Relaxed structures: P-4m2 AlInAs2(001) [zincblende (100)] on C2/m GaTe(20-1)

8 cells of AlInAs2(001) on 3 of GaTe(20-1), with [110] along [010]; the film is strained by +4.3% and +1.1% in the plane and −3.0% along its normal. The learned potential PET-MAD placed the film on the substrate, for up to three pairs of terminations. DFT then relaxed up to 6 Å on each side of the interface, with the rest of the substrate held and the rest of the film rigid, and the same atoms of each slab alone.

The interface (32 Al, 64 As, 54 Ga, 32 In and 54 Te atoms), relaxed in r2SCAN+rVV10:
236
Lattice="-12.2137 0 0 -6.1069 -11.8419 0 0 0 57.6" pbc="T T F"
Te -10.179 -2.716 6.896
Te -6.107 -2.716 6.896
Te -2.036 -2.716 6.896
Te -14.253 -10.886 7.621
Te -10.182 -10.886 7.621
Te -6.111 -10.886 7.621
Te -12.216 -6.365 7.725
Te -8.144 -6.365 7.725
Te -4.073 -6.365 7.725
Ga -12.217 -1.634 8.247
Ga -8.146 -1.634 8.247
Ga -4.075 -1.634 8.247
Ga -14.256 -4.822 8.51
Ga -10.184 -4.822 8.51
Ga -6.113 -4.822 8.51
Ga -16.29 -10.267 9.248
Ga -12.219 -10.267 9.248
Ga -8.148 -10.267 9.248
Ga -16.285 -7.938 9.917
Ga -12.214 -7.938 9.917
Ga -8.143 -7.938 9.917
Ga -12.212 -1.551 10.662
Ga -8.141 -1.551 10.662
Ga -4.07 -1.551 10.662
Ga -14.25 -4.721 10.926
Ga -10.179 -4.721 10.926
Ga -6.107 -4.721 10.926
Te -10.178 -0.006 11.43
Te -6.107 -0.006 11.43
Te -2.036 -0.006 11.43
Te -14.249 -7.308 11.547
Te -10.178 -7.308 11.547
Te -6.107 -7.308 11.547
Te -12.214 -3.644 12.281
Te -8.143 -3.644 12.281
Te -4.071 -3.644 12.281
Te -14.249 -9.995 14.434
Te -10.178 -9.995 14.434
Te -6.107 -9.995 14.434
Te -12.214 -6.331 15.168
Te -8.143 -6.331 15.168
Te -4.071 -6.331 15.168
Te -10.178 -1.791 15.286
Te -6.107 -1.791 15.286
Te -2.036 -1.791 15.286
Ga -16.285 -8.925 15.777
Ga -12.214 -8.925 15.777
Ga -8.143 -8.925 15.777
Ga -12.214 -0.243 16.06
Ga -8.143 -0.243 16.06
Ga -4.071 -0.243 16.06
Ga -14.249 -5.716 16.799
Ga -10.178 -5.716 16.799
Ga -6.107 -5.716 16.799
Ga -10.178 -3.376 17.458
Ga -6.107 -3.376 17.458
Ga -2.036 -3.376 17.458
Ga -16.285 -8.85 18.197
Ga -12.214 -8.85 18.197
Ga -8.143 -8.85 18.197
Ga -12.214 -0.168 18.48
Ga -8.142 -0.168 18.48
Ga -4.071 -0.168 18.48
Te -14.249 -7.301 18.972
Te -10.178 -7.301 18.972
Te -6.107 -7.301 18.972
Te -12.214 -2.761 19.089
Te -8.143 -2.761 19.089
Te -4.071 -2.761 19.089
Te -16.285 -10.939 19.823
Te -12.214 -10.939 19.823
Te -8.143 -10.939 19.823
Te -12.214 -5.449 21.977
Te -8.143 -5.449 21.977
Te -4.071 -5.449 21.977
Te -10.178 -1.785 22.71
Te -6.107 -1.785 22.71
Te -2.036 -1.785 22.71
Te -14.216 -9.116 22.792
Te -10.173 -9.091 22.847
Te -6.147 -9.132 22.794
Ga -14.252 -4.369 23.306
Ga -10.177 -4.376 23.331
Ga -6.105 -4.371 23.322
Ga -4.08 -7.606 23.498
Ga -12.209 -7.543 23.59
Ga -8.14 -7.541 23.604
Ga -8.136 -1.189 24.348
Ga -4.071 -1.18 24.341
Ga -12.222 -1.213 24.354
Ga -14.236 -10.688 24.981
Ga -10.199 -10.685 25.02
Ga -6.108 -10.712 24.983
Ga -6.088 -4.276 25.74
Ga -14.262 -4.246 25.713
Ga -10.182 -4.273 25.76
Ga -4.112 -7.512 25.891
Ga -12.227 -7.514 26.022
Ga -8.112 -7.461 26.034
Te -4.07 -2.708 26.537
Te -16.281 -10.088 26.588
Te -8.137 -10.066 26.647
Te -8.136 -2.751 26.556
Te -12.221 -2.745 26.563
Te -12.235 -10.089 26.67
Te -14.327 -6.412 27.228
Te -6.038 -6.401 27.315
Te -10.18 -6.401 27.368
In -8.834 -10.809 30.093
In -8.965 -5.012 30.146
In -14.978 -10.83 30.219
In -2.729 -4.965 30.339
As -10.631 -9.118 30.516
As -10.645 -3.202 30.545
As -4.52 -3.238 30.517
As -7.118 -0.738 30.488
As -1.004 -0.731 30.5
As -16.725 -9.084 30.566
As -13.155 -6.667 30.71
As -7.16 -6.674 30.654
Al -11.917 -10.866 31.892
Al -5.825 -10.848 31.914
Al -5.837 -4.917 31.946
Al -8.873 -1.972 31.915
Al -2.773 -1.945 31.913
Al -14.966 -7.902 32.008
Al -8.907 -7.913 31.987
Al -11.9 -4.903 31.996
As -13.432 -9.408 33.274
As -7.345 -9.387 33.272
As -10.391 -6.402 33.303
As -4.294 -6.392 33.277
As -13.473 -3.43 33.267
As -7.358 -3.44 33.269
As -10.395 -0.478 33.252
As -4.292 -0.478 33.256
In -14.978 -10.849 34.825
In -8.871 -10.849 34.825
In -11.924 -7.889 34.825
In -5.818 -7.889 34.825
In -8.871 -4.928 34.825
In -2.764 -4.928 34.825
In -11.925 -1.968 34.825
In -5.818 -1.968 34.825
As -16.506 -9.37 36.38
As -10.399 -9.37 36.38
As -13.453 -6.409 36.38
As -7.346 -6.409 36.38
As -10.399 -3.449 36.38
As -4.292 -3.449 36.38
As -7.346 -0.488 36.38
As -1.239 -0.488 36.38
Al -11.926 -10.851 37.686
Al -5.819 -10.851 37.686
Al -14.979 -7.89 37.686
Al -8.872 -7.89 37.686
Al -11.926 -4.93 37.686
Al -5.819 -4.93 37.686
Al -8.872 -1.969 37.686
Al -2.765 -1.969 37.686
As -13.452 -9.369 38.993
As -7.345 -9.369 38.993
As -10.398 -6.409 38.993
As -4.291 -6.409 38.993
As -13.452 -3.448 38.993
As -7.345 -3.448 38.993
As -10.398 -0.488 38.993
As -4.291 -0.488 38.993
In -14.978 -10.849 40.548
In -8.871 -10.849 40.548
In -11.924 -7.889 40.548
In -5.818 -7.889 40.548
In -8.871 -4.928 40.548
In -2.764 -4.928 40.548
In -11.925 -1.968 40.548
In -5.818 -1.968 40.548
As -16.506 -9.37 42.104
As -10.399 -9.37 42.104
As -13.453 -6.409 42.104
As -7.346 -6.409 42.104
As -10.399 -3.449 42.104
As -4.292 -3.449 42.104
As -7.346 -0.488 42.104
As -1.239 -0.488 42.104
Al -11.926 -10.851 43.409
Al -5.819 -10.851 43.409
Al -14.979 -7.89 43.409
Al -8.872 -7.89 43.409
Al -11.926 -4.93 43.409
Al -5.819 -4.93 43.409
Al -8.872 -1.969 43.409
Al -2.765 -1.969 43.409
As -13.452 -9.369 44.716
As -7.345 -9.369 44.716
As -10.398 -6.409 44.716
As -4.291 -6.409 44.716
As -13.452 -3.448 44.716
As -7.345 -3.448 44.716
As -10.398 -0.488 44.716
As -4.291 -0.488 44.716
In -14.978 -10.849 46.271
In -8.871 -10.849 46.271
In -11.924 -7.889 46.271
In -5.818 -7.889 46.271
In -8.871 -4.928 46.271
In -2.764 -4.928 46.271
In -11.925 -1.968 46.271
In -5.818 -1.968 46.271
As -16.51 -9.357 47.823
As -10.403 -9.357 47.823
As -13.444 -6.418 47.826
As -7.337 -6.418 47.826
As -10.403 -3.437 47.823
As -4.296 -3.437 47.823
As -7.337 -0.497 47.826
As -1.23 -0.497 47.826
Al -11.926 -10.843 49.148
Al -5.819 -10.843 49.148
Al -11.926 -4.922 49.148
Al -5.819 -4.922 49.148
Al -14.981 -7.885 49.159
Al -8.874 -7.885 49.159
Al -8.874 -1.964 49.159
Al -2.767 -1.964 49.159
As -13.687 -9.611 50.539
As -7.58 -9.611 50.539
As -10.153 -6.144 50.544
As -4.046 -6.144 50.544
As -13.687 -3.69 50.539
As -7.58 -3.69 50.539
As -10.153 -0.224 50.544
As -4.046 -0.224 50.544
In -11.921 -7.877 50.711
In -5.814 -7.877 50.711
In -11.921 -1.956 50.711
In -5.814 -1.956 50.711

The strained slab of P-4m2 AlInAs2(001) [zincblende (100)] alone (32 Al, 64 As and 32 In atoms), relaxed in r2SCAN+rVV10:
128
Lattice="-12.2137 0 0 -6.1069 -11.8419 0 0 0 33.6" pbc="T T F"
In -14.984 -10.846 6.556
In -8.877 -10.846 6.556
In -8.877 -4.925 6.556
In -2.77 -4.926 6.556
As -16.744 -9.114 6.8
As -10.637 -9.115 6.801
As -13.223 -6.656 6.799
As -7.116 -6.655 6.798
As -10.638 -3.194 6.8
As -4.531 -3.194 6.799
As -7.116 -0.734 6.798
As -1.009 -0.734 6.799
Al -11.93 -10.846 8.184
Al -5.823 -10.845 8.184
Al -14.983 -7.886 8.202
Al -8.876 -7.885 8.201
Al -11.93 -4.925 8.184
Al -5.823 -4.925 8.184
Al -8.876 -1.964 8.201
Al -2.769 -1.965 8.201
As -13.459 -9.373 9.521
As -7.352 -9.373 9.521
As -10.399 -6.396 9.521
As -4.292 -6.396 9.521
As -13.459 -3.452 9.521
As -7.352 -3.452 9.521
As -10.399 -0.475 9.521
As -4.293 -0.475 9.521
In -14.984 -10.844 11.074
In -8.877 -10.844 11.074
In -11.93 -7.883 11.074
In -5.823 -7.883 11.074
In -8.877 -4.923 11.074
In -2.77 -4.923 11.074
In -11.93 -1.963 11.074
In -5.823 -1.963 11.074
As -16.512 -9.364 12.629
As -10.405 -9.364 12.629
As -13.458 -6.404 12.629
As -7.351 -6.404 12.629
As -10.405 -3.443 12.629
As -4.298 -3.443 12.629
As -7.351 -0.483 12.629
As -1.244 -0.483 12.629
Al -11.931 -10.845 13.935
Al -5.824 -10.845 13.935
Al -14.985 -7.885 13.935
Al -8.878 -7.885 13.935
Al -11.931 -4.924 13.935
Al -5.824 -4.924 13.935
Al -8.878 -1.964 13.935
Al -2.771 -1.964 13.935
As -13.457 -9.364 15.242
As -7.35 -9.364 15.242
As -10.404 -6.403 15.242
As -4.297 -6.403 15.242
As -13.457 -3.443 15.242
As -7.35 -3.443 15.242
As -10.404 -0.482 15.242
As -4.297 -0.482 15.242
In -14.984 -10.844 16.797
In -8.877 -10.844 16.797
In -11.93 -7.883 16.797
In -5.823 -7.883 16.797
In -8.877 -4.923 16.797
In -2.77 -4.923 16.797
In -11.93 -1.963 16.797
In -5.823 -1.963 16.797
As -16.512 -9.364 18.352
As -10.405 -9.364 18.352
As -13.458 -6.404 18.352
As -7.351 -6.404 18.352
As -10.405 -3.443 18.352
As -4.298 -3.443 18.352
As -7.351 -0.483 18.352
As -1.244 -0.483 18.352
Al -11.931 -10.845 19.658
Al -5.824 -10.845 19.658
Al -14.985 -7.885 19.658
Al -8.878 -7.885 19.658
Al -11.931 -4.924 19.658
Al -5.824 -4.924 19.658
Al -8.878 -1.964 19.658
Al -2.771 -1.964 19.658
As -13.457 -9.364 20.965
As -7.35 -9.364 20.965
As -10.404 -6.403 20.965
As -4.297 -6.403 20.965
As -13.457 -3.443 20.965
As -7.35 -3.443 20.965
As -10.404 -0.482 20.965
As -4.297 -0.482 20.965
In -14.984 -10.844 22.52
In -8.877 -10.844 22.52
In -11.93 -7.883 22.52
In -5.823 -7.883 22.52
In -8.877 -4.923 22.52
In -2.77 -4.923 22.52
In -11.93 -1.963 22.52
In -5.823 -1.963 22.52
As -16.515 -9.352 24.072
As -10.409 -9.352 24.072
As -13.45 -6.412 24.075
As -7.343 -6.412 24.075
As -10.409 -3.431 24.072
As -4.302 -3.431 24.072
As -7.343 -0.491 24.075
As -1.236 -0.491 24.075
Al -11.932 -10.838 25.397
Al -5.825 -10.838 25.397
Al -14.986 -7.879 25.408
Al -8.879 -7.879 25.408
Al -11.932 -4.917 25.397
Al -5.825 -4.917 25.397
Al -8.879 -1.958 25.408
Al -2.772 -1.958 25.408
As -13.693 -9.606 26.788
As -7.586 -9.606 26.788
As -10.159 -6.139 26.793
As -4.052 -6.139 26.793
As -13.693 -3.685 26.788
As -7.586 -3.685 26.788
As -10.159 -0.218 26.793
As -4.052 -0.218 26.793
In -11.926 -7.872 26.96
In -5.819 -7.872 26.96
In -11.926 -1.951 26.96
In -5.819 -1.951 26.96
